Relaxed structures: F-43m ZnSe(110) on Pn-3m Ag2O(110)

4 cells of ZnSe(110) on 3 of Ag2O(110), with [1-10] along [1-11]; the film is strained by +2.6% and +2.6% in the plane and −1.6% along its normal. The learned potential PET-MAD placed the film on the substrate, for up to three pairs of terminations. DFT then relaxed up to 6 Å on each side of the interface, with the rest of the substrate held and the rest of the film rigid, and the same atoms of each slab alone.

The interface (84 Ag, 42 O, 40 Se and 40 Zn atoms), relaxed in r2SCAN+rVV10:
206
Lattice="4.7286 6.6872 0 -9.4571 6.6872 0 0 0 56" pbc="T T F"
Ag -7.308 6.701 7.561
Ag -2.579 6.701 7.561
Ag 2.149 6.701 7.561
O -9.364 6.704 8.229
O -4.635 6.704 8.229
O 0.094 6.704 8.229
O -2.198 3.36 8.317
O -6.927 10.047 8.317
O -2.198 10.047 8.317
Ag -0.881 1.828 8.506
Ag -5.596 4.883 8.494
Ag -0.867 4.883 8.494
Ag -5.609 8.515 8.506
Ag -0.881 8.515 8.506
Ag -5.596 11.57 8.494
Ag -3.379 3.36 9.976
Ag 1.35 3.36 9.976
Ag -3.379 10.047 9.976
Ag -8.45 6.694 10.14
Ag -3.721 6.694 10.14
Ag 1.008 6.694 10.14
O -4.643 3.356 11.623
O 0.085 3.356 11.623
O -4.643 10.043 11.623
Ag -1.135 1.687 11.678
Ag -5.866 5.024 11.685
Ag -1.137 5.024 11.685
O -7.077 6.7 11.707
O -2.348 6.7 11.707
O 2.38 6.7 11.707
Ag -5.864 8.374 11.678
Ag -1.135 8.374 11.678
Ag -5.866 11.711 11.685
Ag -3.546 3.344 13.359
Ag 1.182 3.344 13.359
Ag -8.275 6.687 13.359
Ag -3.546 6.687 13.359
Ag 1.182 6.687 13.359
Ag -3.546 10.031 13.359
O 0 0 15.031
Ag -1.182 1.672 15.031
O -2.364 3.344 15.031
O 2.364 3.344 15.031
Ag -5.911 5.015 15.031
Ag -1.182 5.015 15.031
Ag 3.546 5.015 15.031
O -4.729 6.687 15.031
O 0 6.687 15.031
Ag -5.911 8.359 15.031
Ag -1.182 8.359 15.031
O -2.364 10.031 15.031
Ag -3.546 3.344 16.703
Ag 1.182 3.344 16.703
Ag -8.275 6.687 16.703
Ag -3.546 6.687 16.703
Ag 1.182 6.687 16.703
Ag -3.546 10.031 16.703
Ag -1.182 1.672 18.375
O -4.729 3.344 18.375
O 0 3.344 18.375
Ag -5.911 5.015 18.375
Ag -1.182 5.015 18.375
Ag 3.546 5.015 18.375
O -7.093 6.687 18.375
O -2.364 6.687 18.375
O 2.364 6.687 18.375
Ag -5.911 8.359 18.375
Ag -1.182 8.359 18.375
O -4.729 10.031 18.375
Ag -3.546 3.344 20.046
Ag 1.182 3.344 20.046
Ag -8.275 6.687 20.046
Ag -3.546 6.687 20.046
Ag 1.182 6.687 20.046
Ag -3.546 10.031 20.046
O 0 0 21.718
Ag -1.182 1.672 21.718
O -2.364 3.344 21.718
O 2.364 3.344 21.718
Ag -5.911 5.015 21.718
Ag -1.182 5.015 21.718
Ag 3.546 5.015 21.718
O -4.729 6.687 21.718
O 0 6.687 21.718
Ag -5.911 8.359 21.718
Ag -1.182 8.359 21.718
O -2.364 10.031 21.718
Ag -3.546 3.344 23.39
Ag 1.182 3.344 23.39
Ag -8.275 6.687 23.39
Ag -3.546 6.687 23.39
Ag 1.182 6.687 23.39
Ag -3.546 10.031 23.39
O -6.627 6.842 24.674
Ag -1.257 1.51 24.892
O -0.136 3.239 24.948
Ag -1.401 4.911 25.004
Ag -5.631 5.043 24.966
O 2.369 6.455 25.04
Ag -5.714 11.571 24.984
O -2.516 6.68 25.134
Ag -1.246 8.329 25.059
Ag -5.528 8.511 25.171
O 0.081 9.934 25.151
O -4.24 10.112 25.362
Ag -7.982 6.448 26.18
Ag 0.74 6.388 26.355
Ag 0.842 3.109 26.773
Ag -3.646 2.659 26.889
Ag -3.481 7.127 26.918
Ag -2.997 10.176 27.101
O -4.766 12.5 27.413
O -0.835 6.195 27.685
Ag -5.611 5.447 27.818
Ag 3.381 7.35 27.824
Ag -6.113 10.969 27.948
Ag -1.546 4.183 27.967
Ag -6.465 8.179 27.969
Ag -1.216 8.243 28.327
O -2.446 2.213 28.554
O 1.651 3.214 28.663
O -4.409 7.44 28.774
O -1.671 10.331 28.81
Ag 0.98 5.333 28.97
Ag -8.331 6.411 29.081
Ag -3.293 5.761 29.506
Zn 2.212 8.378 30.441
Se -4.688 10.545 30.536
Zn -2.269 10.952 30.528
Zn -4.729 8.142 30.582
Se 0.056 7.278 30.665
Se -6.834 6.908 30.932
Se -2.221 4.07 30.958
Zn -0.047 4.966 31.335
Se 3.578 7.26 32.391
Zn -5.737 11.446 32.524
Se -3.466 7.264 32.617
Zn -8.265 7.965 32.596
Se -1.074 10.464 32.632
Se 1.417 3.771 32.718
Zn -1.116 8.021 32.743
Zn -3.576 4.807 32.832
Zn 2.489 8.005 34.504
Se -2.244 3.817 34.641
Zn 0.082 4.673 34.613
Se 0.145 7.146 34.625
Se -6.997 7.196 34.596
Zn -4.673 8.106 34.588
Se -4.629 10.59 34.568
Zn -2.296 11.399 34.574
Se 1.288 3.851 36.547
Zn -3.469 4.707 36.548
Se -3.441 7.194 36.547
Se 3.652 7.194 36.547
Zn -8.197 8.05 36.548
Zn -1.104 8.05 36.548
Se -1.077 10.538 36.547
Zn -5.833 11.394 36.548
Se -2.259 3.851 38.511
Zn 0.078 4.707 38.512
Se -6.987 7.194 38.511
Se 0.105 7.194 38.511
Zn -4.651 8.05 38.512
Zn 2.442 8.05 38.512
Se -4.623 10.538 38.511
Zn -2.287 11.394 38.512
Se 1.288 3.851 40.475
Zn -3.469 4.707 40.476
Se -3.441 7.194 40.475
Se 3.652 7.194 40.475
Zn -8.197 8.05 40.476
Zn -1.104 8.05 40.476
Se -1.077 10.538 40.475
Zn -5.833 11.394 40.476
Se -2.259 3.851 42.439
Zn 0.078 4.707 42.44
Se -6.987 7.194 42.439
Se 0.105 7.194 42.439
Zn -4.651 8.05 42.44
Zn 2.442 8.05 42.44
Se -4.623 10.538 42.439
Zn -2.287 11.394 42.44
Se 1.275 3.861 44.413
Zn -3.475 4.714 44.379
Se -3.453 7.204 44.413
Se 3.64 7.204 44.413
Zn -8.204 8.058 44.379
Zn -1.111 8.058 44.379
Se -1.089 10.548 44.413
Zn -5.84 11.402 44.379
Se -2.26 3.852 46.359
Zn 0.077 4.709 46.426
Se -6.989 7.195 46.359
Se 0.104 7.195 46.359
Zn -4.652 8.053 46.426
Zn 2.441 8.053 46.426
Se -4.624 10.539 46.359
Zn -2.287 11.396 46.426
Zn 0.912 1.605 47.833
Zn -3.816 4.949 47.833
Zn 3.276 4.949 47.833
Zn -1.452 8.292 47.833
Se 1.197 3.913 48.438
Se -3.531 7.256 48.438
Se 3.561 7.256 48.438
Se -1.167 10.6 48.438

The strained slab of F-43m ZnSe(110) alone (40 Se and 40 Zn atoms), relaxed in r2SCAN+rVV10:
80
Lattice="4.7286 6.6872 0 -9.4571 6.6872 0 0 0 32" pbc="T T F"
Se -2.345 3.913 7.056
Se -7.073 7.256 7.054
Se 0.018 7.258 7.057
Se -4.71 10.6 7.054
Zn -0.269 4.951 7.663
Zn -4.997 8.295 7.661
Zn 2.095 8.295 7.663
Zn -2.633 11.639 7.663
Se 1.288 3.848 9.137
Zn -3.469 4.706 9.066
Se -3.441 7.193 9.136
Se 3.65 7.191 9.136
Zn -8.197 8.048 9.067
Zn -1.105 8.05 9.067
Se -1.078 10.537 9.136
Zn -5.833 11.392 9.066
Se -2.273 3.857 11.081
Zn 0.07 4.709 11.114
Se -7.001 7.2 11.081
Se 0.091 7.201 11.081
Zn -4.658 8.053 11.114
Zn 2.434 8.053 11.114
Se -4.637 10.545 11.081
Zn -2.294 11.396 11.114
Se 1.289 3.846 13.055
Zn -3.468 4.702 13.056
Se -3.44 7.19 13.055
Se 3.653 7.19 13.055
Zn -8.196 8.046 13.056
Zn -1.103 8.046 13.056
Se -1.075 10.534 13.055
Zn -5.832 11.39 13.056
Se -2.258 3.846 15.019
Zn 0.079 4.702 15.019
Se -6.986 7.19 15.019
Se 0.107 7.19 15.019
Zn -4.65 8.046 15.019
Zn 2.443 8.046 15.019
Se -4.622 10.534 15.019
Zn -2.285 11.39 15.019
Se 1.289 3.846 16.983
Zn -3.468 4.702 16.983
Se -3.44 7.19 16.983
Se 3.653 7.19 16.983
Zn -8.196 8.046 16.983
Zn -1.103 8.046 16.983
Se -1.075 10.534 16.983
Zn -5.832 11.39 16.983
Se -2.258 3.846 18.947
Zn 0.079 4.702 18.947
Se -6.986 7.19 18.947
Se 0.107 7.19 18.947
Zn -4.65 8.046 18.947
Zn 2.443 8.046 18.947
Se -4.622 10.534 18.947
Zn -2.285 11.39 18.947
Se 1.277 3.856 20.921
Zn -3.474 4.71 20.887
Se -3.452 7.2 20.921
Se 3.641 7.2 20.921
Zn -8.203 8.054 20.887
Zn -1.11 8.054 20.887
Se -1.088 10.543 20.921
Zn -5.838 11.397 20.887
Se -2.259 3.847 22.867
Zn 0.078 4.705 22.934
Se -6.988 7.191 22.867
Se 0.105 7.191 22.867
Zn -4.65 8.049 22.934
Zn 2.442 8.049 22.934
Se -4.623 10.534 22.867
Zn -2.286 11.392 22.934
Zn 0.913 1.601 24.341
Zn -3.815 4.944 24.341
Zn 3.278 4.944 24.341
Zn -1.451 8.288 24.341
Se 1.198 3.908 24.946
Se -3.53 7.252 24.946
Se 3.563 7.252 24.946
Se -1.166 10.595 24.946
